Relaxed crystal structures

Hf7ZrO16 (P-1), relaxed in r2SCAN:
{"group": "P-1", "cell": {"a": 8.501, "b": 8.502, "c": 9.49, "alpha": 110.88, "beta": 108.04, "gamma": 104.81}, "sites": [["Hf", "2i", 0.1248, 0.1172, 0.284], ["Hf", "2i", 0.1249, 0.6171, 0.784], ["Hf", "2i", 0.1667, 0.4087, 0.0337], ["Hf", "2i", 0.166, 0.9085, 0.5341], ["Hf", "2i", 0.3331, 0.091, 0.9659], ["Hf", "2i", 0.3327, 0.59, 0.4655], ["Hf", "2i", 0.375, 0.3833, 0.7161], ["Zr", "2i", 0.3758, 0.8832, 0.2169], ["O", "2i", 0.0886, 0.1317, 0.887], ["O", "2i", 0.0887, 0.6315, 0.387], ["O", "2i", 0.1094, 0.6458, 0.0139], ["O", "2i", 0.1103, 0.1475, 0.5154], ["O", "2i", 0.1317, 0.345, 0.2349], ["O", "2i", 0.1318, 0.8452, 0.7348], ["O", "2i", 0.2442, 0.9525, 0.3635], ["O", "2i", 0.2447, 0.4518, 0.8629], ["O", "2i", 0.2551, 0.0494, 0.1371], ["O", "2i", 0.2552, 0.5479, 0.637], ["O", "2i", 0.3667, 0.1546, 0.7648], ["O", "2i", 0.3678, 0.6529, 0.2649], ["O", "2i", 0.3896, 0.3528, 0.4847], ["O", "2i", 0.3895, 0.8528, 0.9837], ["O", "2i", 0.4098, 0.8668, 0.612], ["O", "2i", 0.4113, 0.368, 0.1122]]}

Ti7SnO16 (P21/m), relaxed in r2SCAN:
{"group": "P2_1/m", "cell": {"a": 7.591, "b": 7.598, "c": 9.746, "beta": 90.05}, "sites": [["Sn", "2e", 0.1247, 0.25, 0.8747], ["Ti", "2e", 0.6237, 0.25, 0.8742], ["Ti", "2e", 0.8706, 0.25, 0.1307], ["Ti", "2e", 0.3778, 0.25, 0.1312], ["Ti", "4f", 0.8729, 0.0024, 0.3813], ["Ti", "4f", 0.3764, -0.0008, 0.3746], ["O", "2e", 0.8737, 0.25, 0.3376], ["O", "2e", 0.8667, 0.25, 0.9254], ["O", "2e", 0.3752, 0.25, 0.3332], ["O", "2e", 0.383, 0.25, 0.9243], ["O", "2e", 0.1261, 0.25, 0.0867], ["O", "2e", 0.1255, 0.25, 0.6616], ["O", "2e", 0.624, 0.25, 0.0845], ["O", "2e", 0.6251, 0.25, 0.6687], ["O", "4f", 0.8739, -0.0013, 0.5816], ["O", "4f", 0.8736, 0.0069, 0.1764], ["O", "4f", 0.3764, -0.0017, 0.5803], ["O", "4f", 0.3768, -0.0005, 0.1721]]}

MnTi7O16 (P21/m), relaxed in r2SCAN:
{"group": "P2_1/m", "cell": {"a": 7.542, "b": 7.541, "c": 9.481, "beta": 90.02}, "sites": [["Mn", "2e", 0.1252, 0.25, 0.8743], ["Ti", "2e", 0.6222, 0.25, 0.8692], ["Ti", "2e", 0.8748, 0.25, 0.115], ["Ti", "2e", 0.3752, 0.25, 0.1204], ["Ti", "4f", 0.8759, 0.0013, 0.3699], ["Ti", "4f", 0.3732, 0.0022, 0.3762], ["O", "2e", 0.8771, 0.25, 0.3253], ["O", "2e", 0.8777, 0.25, 0.909], ["O", "2e", 0.373, 0.25, 0.3321], ["O", "2e", 0.3719, 0.25, 0.9096], ["O", "2e", 0.1259, 0.25, 0.0735], ["O", "2e", 0.1238, 0.25, 0.675], ["O", "2e", 0.6239, 0.25, 0.0769], ["O", "2e", 0.6258, 0.25, 0.664], ["O", "4f", 0.8759, -0.0021, 0.5817], ["O", "4f", 0.8751, -0.0022, 0.1604], ["O", "4f", 0.3742, -0.0012, 0.5844], ["O", "4f", 0.3747, 0.0015, 0.1671]]}

NiTi7O16 (P21/m), relaxed in r2SCAN:
{"group": "P2_1/m", "cell": {"a": 7.53, "b": 7.527, "c": 9.465, "beta": 90.05}, "sites": [["Ni", "2e", 0.1248, 0.25, 0.8738], ["Ti", "2e", 0.6177, 0.25, 0.8659], ["Ti", "2e", 0.8753, 0.25, 0.1091], ["Ti", "2e", 0.3752, 0.25, 0.1191], ["Ti", "4f", 0.8761, 0.0018, 0.3675], ["Ti", "4f", 0.372, 0.0033, 0.3772], ["O", "2e", 0.8783, 0.25, 0.321], ["O", "2e", 0.879, 0.25, 0.9061], ["O", "2e", 0.3718, 0.25, 0.3315], ["O", "2e", 0.3699, 0.25, 0.9066], ["O", "2e", 0.1268, 0.25, 0.0696], ["O", "2e", 0.1227, 0.25, 0.6779], ["O", "2e", 0.6232, 0.25, 0.0732], ["O", "2e", 0.6261, 0.25, 0.6623], ["O", "4f", 0.8762, -0.0043, 0.581], ["O", "4f", 0.875, -0.0032, 0.1586], ["O", "4f", 0.374, -0.0025, 0.5849], ["O", "4f", 0.3751, 0.002, 0.1675]]}

CoTi7O16 (P21/m), relaxed in r2SCAN:
{"group": "P2_1/m", "cell": {"a": 7.563, "b": 7.5, "c": 9.448, "beta": 89.77}, "sites": [["Co", "2e", 0.1236, 0.25, 0.8781], ["Ti", "2e", 0.6217, 0.25, 0.868], ["Ti", "2e", 0.8711, 0.25, 0.113], ["Ti", "2e", 0.3761, 0.25, 0.1181], ["Ti", "4f", 0.8772, -0.0011, 0.3692], ["Ti", "4f", 0.3735, 0.0032, 0.3777], ["O", "2e", 0.8786, 0.25, 0.3222], ["O", "2e", 0.876, 0.25, 0.9083], ["O", "2e", 0.3735, 0.25, 0.3333], ["O", "2e", 0.3722, 0.25, 0.9096], ["O", "2e", 0.1232, 0.25, 0.0706], ["O", "2e", 0.1217, 0.25, 0.6762], ["O", "2e", 0.6226, 0.25, 0.0777], ["O", "2e", 0.6247, 0.25, 0.6633], ["O", "4f", 0.8755, -0.0034, 0.5808], ["O", "4f", 0.877, -0.0058, 0.1556], ["O", "4f", 0.3736, -0.0018, 0.5855], ["O", "4f", 0.3721, 0.0026, 0.167]]}

NiMn7O16 (P2/m), relaxed in r2SCAN:
{"group": "P2/m", "cell": {"a": 8.685, "b": 5.715, "c": 4.393, "beta": 90.05}, "sites": [["Ni", "1a", 0, 0, 0], ["Mn", "1b", 0, 0.5, 0], ["Mn", "1d", 0.5, 0, 0], ["Mn", "1e", 0.5, 0.5, 0], ["Mn", "4o", 0.2478, 0.2489, 0.4997], ["O", "2m", 0.1467, 0, 0.3093], ["O", "2m", 0.6507, 0, 0.3116], ["O", "2n", 0.1477, 0.5, 0.3136], ["O", "2n", 0.6517, 0.5, 0.3084], ["O", "4o", 0.3997, 0.2506, 0.1908], ["O", "4o", 0.8993, 0.2501, 0.1854]]}

NiTi7O16 (P-1), relaxed in r2SCAN:
{"group": "P-1", "cell": {"a": 9.006, "b": 5.456, "c": 9.772, "alpha": 90.03, "beta": 90.47, "gamma": 90.16}, "sites": [["Ni", "2i", 0.0001, 0.1419, 0.1237], ["Ti", "2i", 0.4974, 0.1681, 0.124], ["Ti", "2i", 0.0004, 0.1706, 0.6233], ["Ti", "2i", 0.5015, 0.1803, 0.6238], ["Ti", "2i", 0.2387, 0.6676, 0.1155], ["Ti", "2i", 0.7516, 0.6696, 0.1289], ["Ti", "2i", 0.249, 0.6757, 0.6265], ["Ti", "2i", 0.7537, 0.6715, 0.6325], ["O", "2i", 0.1275, 0.38, 0.206], ["O", "2i", 0.6344, 0.3846, 0.2089], ["O", "2i", 0.1354, 0.383, 0.7076], ["O", "2i", 0.6429, 0.381, 0.7116], ["O", "2i", 0.116, 0.1153, 0.4627], ["O", "2i", 0.615, 0.1169, 0.4591], ["O", "2i", 0.1098, 0.108, 0.9618], ["O", "2i", 0.6145, 0.1207, 0.9608], ["O", "2i", 0.3585, 0.3813, 0.0385], ["O", "2i", 0.872, 0.3776, 0.045], ["O", "2i", 0.3644, 0.3847, 0.54], ["O", "2i", 0.866, 0.3811, 0.5408], ["O", "2i", 0.3846, 0.1183, 0.2896], ["O", "2i", 0.8884, 0.1196, 0.2834], ["O", "2i", 0.3849, 0.1189, 0.7898], ["O", "2i", 0.8877, 0.103, 0.7936]]}

NiTi7O16 (P2/c), relaxed in r2SCAN:
{"group": "P2/c", "cell": {"a": 10.689, "b": 10.688, "c": 5.404, "beta": 119.86}, "sites": [["Ni", "2e", 0, 0.0592, 0.25], ["Ti", "2e", 0, 0.5613, 0.25], ["Ti", "2f", 0.5, 0.0616, 0.25], ["Ti", "2f", 0.5, 0.5617, 0.25], ["Ti", "4g", 0.2464, 0.3088, 0.2427], ["Ti", "4g", 0.247, 0.8143, 0.2414], ["O", "4g", 0.0996, 0.0602, 0.6554], ["O", "4g", 0.105, 0.5632, 0.6697], ["O", "4g", 0.6047, 0.0625, 0.671], ["O", "4g", 0.605, 0.563, 0.6708], ["O", "4g", 0.3516, 0.3098, 0.6622], ["O", "4g", 0.3523, 0.8142, 0.6629], ["O", "4g", 0.8558, 0.3126, 0.6731], ["O", "4g", 0.8605, 0.8179, 0.6806]]}

NiTi7O16 (P-4m2), relaxed in r2SCAN:
{"group": "P-4m2", "cell": {"a": 3.754, "c": 19.149}, "sites": [["Ni", "1a", 0, 0, 0], ["Ti", "2g", 0, 0.5, 0.1201], ["Ti", "2f", 0.5, 0.5, 0.2473], ["Ti", "2g", 0, 0.5, 0.6263], ["Ti", "1d", 0, 0, 0.5], ["O", "2e", 0, 0, 0.0962], ["O", "2g", 0, 0.5, 0.0186], ["O", "2g", 0, 0.5, 0.2249], ["O", "2f", 0.5, 0.5, 0.1436], ["O", "2f", 0.5, 0.5, 0.3516], ["O", "2g", 0, 0.5, 0.7305], ["O", "2g", 0, 0.5, 0.5222], ["O", "2e", 0, 0, 0.3959]]}

Ti7TcO16 (P21/m), relaxed in r2SCAN:
{"group": "P2_1/m", "cell": {"a": 7.606, "b": 7.609, "c": 9.557, "beta": 89.99}, "sites": [["Tc", "2e", 0.1254, 0.25, 0.8742], ["Ti", "2e", 0.6233, 0.25, 0.8712], ["Ti", "2e", 0.8712, 0.25, 0.1232], ["Ti", "2e", 0.3768, 0.25, 0.1269], ["Ti", "4f", 0.8745, 0.0026, 0.3768], ["Ti", "4f", 0.3756, 0.0007, 0.3752], ["O", "2e", 0.8747, 0.25, 0.3341], ["O", "2e", 0.87, 0.25, 0.9162], ["O", "2e", 0.3748, 0.25, 0.334], ["O", "2e", 0.3794, 0.25, 0.9159], ["O", "2e", 0.1264, 0.25, 0.0841], ["O", "2e", 0.1247, 0.25, 0.6638], ["O", "2e", 0.6236, 0.25, 0.0823], ["O", "2e", 0.625, 0.25, 0.6657], ["O", "4f", 0.8746, -0.0007, 0.5825], ["O", "4f", 0.8746, 0.0047, 0.1674], ["O", "4f", 0.3754, -0.0008, 0.5832], ["O", "4f", 0.3757, 0.0007, 0.1693]]}

Ti7TcO16 (C2/c), relaxed in r2SCAN:
{"group": "C2/c", "cell": {"a": 10.97, "b": 10.756, "c": 9.375, "beta": 91.25}, "sites": [["Tc", "4e", 0, 0.1878, 0.25], ["Ti", "4e", 0, 0.6873, 0.25], ["Ti", "8f", 0.1241, 0.4376, 0.5008], ["Ti", "8f", 0.2525, 0.6868, 0.7514], ["Ti", "8f", 0.6269, 0.4384, 0.4982], ["O", "8f", 0.8426, 0.1884, 0.3549], ["O", "8f", 0.9694, 0.4367, 0.6034], ["O", "8f", 0.0946, 0.6847, 0.8572], ["O", "8f", 0.2193, 0.9376, 0.1048], ["O", "8f", 0.3439, 0.1869, 0.3534], ["O", "8f", 0.4666, 0.4398, 0.6022], ["O", "8f", 0.5942, 0.6881, 0.853], ["O", "8f", 0.7199, 0.9375, 0.1038]]}

MnTi7O16 (P-1), relaxed in r2SCAN:
{"group": "P-1", "cell": {"a": 9.028, "b": 5.477, "c": 9.775, "alpha": 90.03, "beta": 90.36, "gamma": 90.08}, "sites": [["Mn", "2i", -0.0005, 0.149, 0.1254], ["Ti", "2i", 0.4986, 0.1709, 0.1243], ["Ti", "2i", 0.0006, 0.1726, 0.6231], ["Ti", "2i", 0.5009, 0.1789, 0.6247], ["Ti", "2i", 0.2425, 0.6698, 0.1183], ["Ti", "2i", 0.7517, 0.6715, 0.1269], ["Ti", "2i", 0.2503, 0.6745, 0.6254], ["Ti", "2i", 0.7526, 0.6724, 0.6311], ["O", "2i", 0.1297, 0.3787, 0.2057], ["O", "2i", 0.6346, 0.3835, 0.2094], ["O", "2i", 0.1358, 0.3813, 0.7081], ["O", "2i", 0.6403, 0.3819, 0.7112], ["O", "2i", 0.115, 0.1167, 0.4609], ["O", "2i", 0.6148, 0.1175, 0.4594], ["O", "2i", 0.1108, 0.1131, 0.9608], ["O", "2i", 0.6151, 0.1195, 0.9605], ["O", "2i", 0.361, 0.3822, 0.0393], ["O", "2i", 0.8694, 0.3772, 0.0446], ["O", "2i", 0.3643, 0.3832, 0.5397], ["O", "2i", 0.8656, 0.3817, 0.541], ["O", "2i", 0.3848, 0.1178, 0.2897], ["O", "2i", 0.8873, 0.1213, 0.2856], ["O", "2i", 0.385, 0.1191, 0.7901], ["O", "2i", 0.8875, 0.1084, 0.7927]]}

MnTi7O16 (Pmm2), relaxed in r2SCAN:
{"group": "Pmm2", "cell": {"a": 3.768, "b": 7.538, "c": 9.505}, "sites": [["Mn", "1a", 0, 0, 0.0056], ["Ti", "1b", 0, 0.5, -0.0046], ["Ti", "2g", 0, 0.2514, 0.2464], ["Ti", "2h", 0.5, 0.2475, 0.5], ["Ti", "1c", 0.5, 0, 0.7592], ["Ti", "1d", 0.5, 0.5, 0.7477], ["O", "1a", 0, 0, 0.2021], ["O", "1a", 0, 0, 0.8055], ["O", "1b", 0, 0.5, 0.2036], ["O", "1b", 0, 0.5, 0.789], ["O", "2g", 0, 0.2474, 0.0378], ["O", "2g", 0, 0.2469, 0.4559], ["O", "2h", 0.5, 0.25, 0.2904], ["O", "2h", 0.5, 0.2486, 0.709], ["O", "1c", 0.5, 0, 0.9667], ["O", "1c", 0.5, 0, 0.5457], ["O", "1d", 0.5, 0.5, 0.9558], ["O", "1d", 0.5, 0.5, 0.5411]]}

MnTi7O16 (P2/m), relaxed in r2SCAN:
{"group": "P2/m", "cell": {"a": 9.143, "b": 5.886, "c": 4.573, "beta": 90.13}, "sites": [["Mn", "1a", 0, 0, 0], ["Ti", "1b", 0, 0.5, 0], ["Ti", "1d", 0.5, 0, 0], ["Ti", "1e", 0.5, 0.5, 0], ["Ti", "4o", 0.2471, 0.2489, 0.5003], ["O", "2m", 0.1478, 0, 0.2968], ["O", "2m", 0.6538, 0, 0.3073], ["O", "2n", 0.1495, 0.5, 0.3073], ["O", "2n", 0.6554, 0.5, 0.303], ["O", "4o", 0.402, 0.2499, 0.1964], ["O", "4o", 0.9037, 0.2439, 0.1914]]}
